Relaxed surfaces of WTi3Si4As4 (P4mm)

Miller indices refer to the conventional cell with roughly a = 4.9 Å, c = 7.7 Å. A slab's termination, or an adsorbate's site, needn't be the most stable one. Unless it was free, the lattice is the bulk crystal's, which may come from another functional.

A (001) slab (8 As, 8 Si, 6 Ti and 2 W atoms), relaxed in RPBE with the first 12 atoms held:
24
Lattice="4.9385 0 0 0 4.9385 0 0 0 28.7014" pbc="T T F"
As 0 0 6.18
As 2.469 2.469 6.347
Ti 2.469 0 7.156
Ti 0 2.469 7.156
Si 1.233 1.233 9.187
Si 3.705 1.233 9.187
Si 1.233 3.705 9.187
Si 3.705 3.705 9.187
W 0 0 11.143
Ti 2.469 2.469 11.199
As 2.469 0 12.225
As 0 2.469 12.225
As 0 0 13.996
As 2.469 2.469 14.034
Ti 2.469 0 15.012
Ti 0 2.469 15.012
Si 1.236 1.236 17.016
Si 3.703 1.236 17.016
Si 1.236 3.703 17.016
Si 3.703 3.703 17.016
W 0 0 18.928
Ti 2.469 2.469 19.114
As 2.469 0 20.044
As 0 2.469 20.044

A (001) slab with H added as an adsorbate (16 As, 1 H, 16 Si, 12 Ti and 4 W atoms), relaxed in RPBE with the first 24 atoms held:
49
Lattice="4.9385 4.9385 0 -4.9385 4.9385 0 0 0 28.7014" pbc="T T F"
As 0 2.469 6.164
As -2.469 4.939 6.164
As 2.469 4.939 6.164
As 0 7.408 6.164
Ti -2.469 2.469 7.096
Ti 2.469 2.469 7.096
W 0 0 7.283
W 0 4.939 7.283
Si -1.236 1.236 9.196
Si 1.236 1.236 9.196
Si -3.702 3.702 9.196
Si -1.236 3.702 9.196
Si 1.236 3.702 9.196
Si 3.702 3.702 9.196
Si -1.236 6.175 9.196
Si 1.236 6.175 9.196
Ti 0 2.469 11.202
Ti -2.469 4.939 11.202
Ti 2.469 4.939 11.202
Ti 0 7.408 11.202
As 0 0 12.225
As -2.469 2.469 12.183
As 2.469 2.469 12.183
As 0 4.939 12.225
As 0 2.47 13.993
As -2.468 4.939 13.993
As 2.468 4.939 13.993
As 0 7.407 13.993
Ti -2.469 2.469 15.029
Ti 2.469 2.469 15.029
W 0 0 15.057
W 0 4.939 15.069
Si -1.23 1.23 17.03
Si 1.23 1.23 17.03
Si -3.709 3.709 17.03
Si -1.232 3.706 17.033
Si 1.232 3.706 17.033
Si 3.709 3.709 17.03
Si -1.232 6.171 17.033
Si 1.232 6.171 17.033
Ti 0 2.497 19.063
Ti -2.442 4.939 19.063
Ti 2.442 4.939 19.063
Ti 0 7.38 19.063
As -2.469 2.469 19.878
As 2.469 2.469 19.878
As 0 0 20.097
As 0 4.939 20.125
H 0 0 21.628

A (001) slab with H added as an adsorbate (16 As, 1 H, 16 Si, 12 Ti and 4 W atoms), relaxed in RPBE with the first 24 atoms held:
49
Lattice="4.9385 4.9385 0 -4.9385 4.9385 0 0 0 28.7014" pbc="T T F"
As 0 0 6.18
As 0 4.939 6.18
As -2.469 2.469 6.347
As 2.469 2.469 6.347
Ti 0 2.469 7.156
Ti -2.469 4.939 7.156
Ti 2.469 4.939 7.156
Ti 0 7.408 7.156
Si -1.233 1.233 9.187
Si 1.233 1.233 9.187
Si -3.705 3.705 9.187
Si -1.233 3.705 9.187
Si 1.233 3.705 9.187
Si 3.705 3.705 9.187
Si -1.233 6.172 9.187
Si 1.233 6.172 9.187
W 0 0 11.143
W 0 4.939 11.143
Ti -2.469 2.469 11.199
Ti 2.469 2.469 11.199
As 0 2.469 12.225
As -2.469 4.939 12.225
As 2.469 4.939 12.225
As 0 7.408 12.225
As 0 0 13.995
As 2.469 2.472 14.042
As 0 4.939 13.995
As 2.469 7.405 14.042
Ti 0 2.469 15.015
Ti -2.469 4.939 15.007
Ti 2.469 4.939 15.016
Ti 0 7.408 15.015
Si -1.238 1.24 17.029
Si -3.703 3.704 17.026
Si -1.235 3.704 17.026
Si 1.238 3.698 17.029
Si -3.703 6.173 17.026
Si -1.235 6.173 17.026
Si 1.238 6.179 17.029
Si -1.238 8.637 17.029
W 0.022 4.939 18.945
W 4.916 4.939 18.945
Ti 2.469 2.487 19.103
Ti 2.469 7.39 19.103
As -2.469 4.939 20.046
As 0 2.469 20.106
As 2.469 4.939 20.078
As 0 7.408 20.106
H -2.469 4.939 21.577

A (001) slab with OH added as an adsorbate (16 As, 1 H, 1 O, 16 Si, 12 Ti and 4 W atoms), relaxed in RPBE with the first 24 atoms held:
50
Lattice="4.9385 4.9385 0 -4.9385 4.9385 0 0 0 28.7014" pbc="T T F"
As 0 2.469 6.164
As -2.469 4.939 6.164
As 2.469 4.939 6.164
As 0 7.408 6.164
Ti -2.469 2.469 7.096
Ti 2.469 2.469 7.096
W 0 0 7.283
W 0 4.939 7.283
Si -1.236 1.236 9.196
Si 1.236 1.236 9.196
Si -3.702 3.702 9.196
Si -1.236 3.702 9.196
Si 1.236 3.702 9.196
Si 3.702 3.702 9.196
Si -1.236 6.175 9.196
Si 1.236 6.175 9.196
Ti 0 2.469 11.202
Ti -2.469 4.939 11.202
Ti 2.469 4.939 11.202
Ti 0 7.408 11.202
As 0 0 12.225
As -2.469 2.469 12.183
As 2.469 2.469 12.183
As 0 4.939 12.225
As 0 2.47 13.994
As -2.468 4.939 13.995
As 2.468 4.938 13.994
As 0 7.407 13.995
Ti -2.469 2.469 15.029
Ti 2.469 2.47 15.029
W 0 0 15.06
W 0.001 4.938 15.074
Si -1.231 1.231 17.034
Si 1.23 1.231 17.033
Si -3.708 3.708 17.033
Si -1.232 3.706 17.035
Si 1.233 3.705 17.035
Si 3.708 3.709 17.033
Si -1.233 6.171 17.033
Si 1.233 6.171 17.035
Ti -0.003 2.497 19.066
Ti -2.44 4.937 19.062
Ti 2.442 4.942 19.066
Ti 0.001 7.378 19.062
As -2.47 2.47 19.908
As 2.469 2.469 19.875
As 0 0 20
As -0.001 4.94 20.16
O -0.083 0.083 21.856
H -4.383 4.383 22.222

A (001) slab with OH added as an adsorbate (16 As, 1 H, 1 O, 16 Si, 12 Ti and 4 W atoms), relaxed in RPBE with the first 24 atoms held:
50
Lattice="4.9385 4.9385 0 -4.9385 4.9385 0 0 0 28.7014" pbc="T T F"
As 0 0 6.18
As 0 4.939 6.18
As -2.469 2.469 6.347
As 2.469 2.469 6.347
Ti 0 2.469 7.156
Ti -2.469 4.939 7.156
Ti 2.469 4.939 7.156
Ti 0 7.408 7.156
Si -1.233 1.233 9.187
Si 1.233 1.233 9.187
Si -3.705 3.705 9.187
Si -1.233 3.705 9.187
Si 1.233 3.705 9.187
Si 3.705 3.705 9.187
Si -1.233 6.172 9.187
Si 1.233 6.172 9.187
W 0 0 11.143
W 0 4.939 11.143
Ti -2.469 2.469 11.199
Ti 2.469 2.469 11.199
As 0 2.469 12.225
As -2.469 4.939 12.225
As 2.469 4.939 12.225
As 0 7.408 12.225
As 0.001 0 13.998
As 2.47 2.473 14.042
As 0 4.939 13.998
As 2.47 7.404 14.043
Ti 0.001 2.469 15.015
Ti -2.469 4.939 15.007
Ti 2.47 4.938 15.019
Ti 0 7.408 15.015
Si -1.237 1.241 17.028
Si -3.702 3.705 17.026
Si -1.235 3.705 17.026
Si 1.238 3.697 17.03
Si -3.702 6.172 17.028
Si -1.236 6.173 17.027
Si 1.238 6.179 17.028
Si -1.237 8.636 17.03
W 0.025 4.939 18.94
W 4.915 4.938 18.941
Ti 2.468 2.486 19.112
Ti 2.47 7.39 19.103
As -2.468 4.938 20.02
As -0.004 2.47 20.116
As 2.47 4.94 20.079
As 0.002 7.409 20.11
O -2.477 5.025 21.867
H -2.311 4.13 22.212
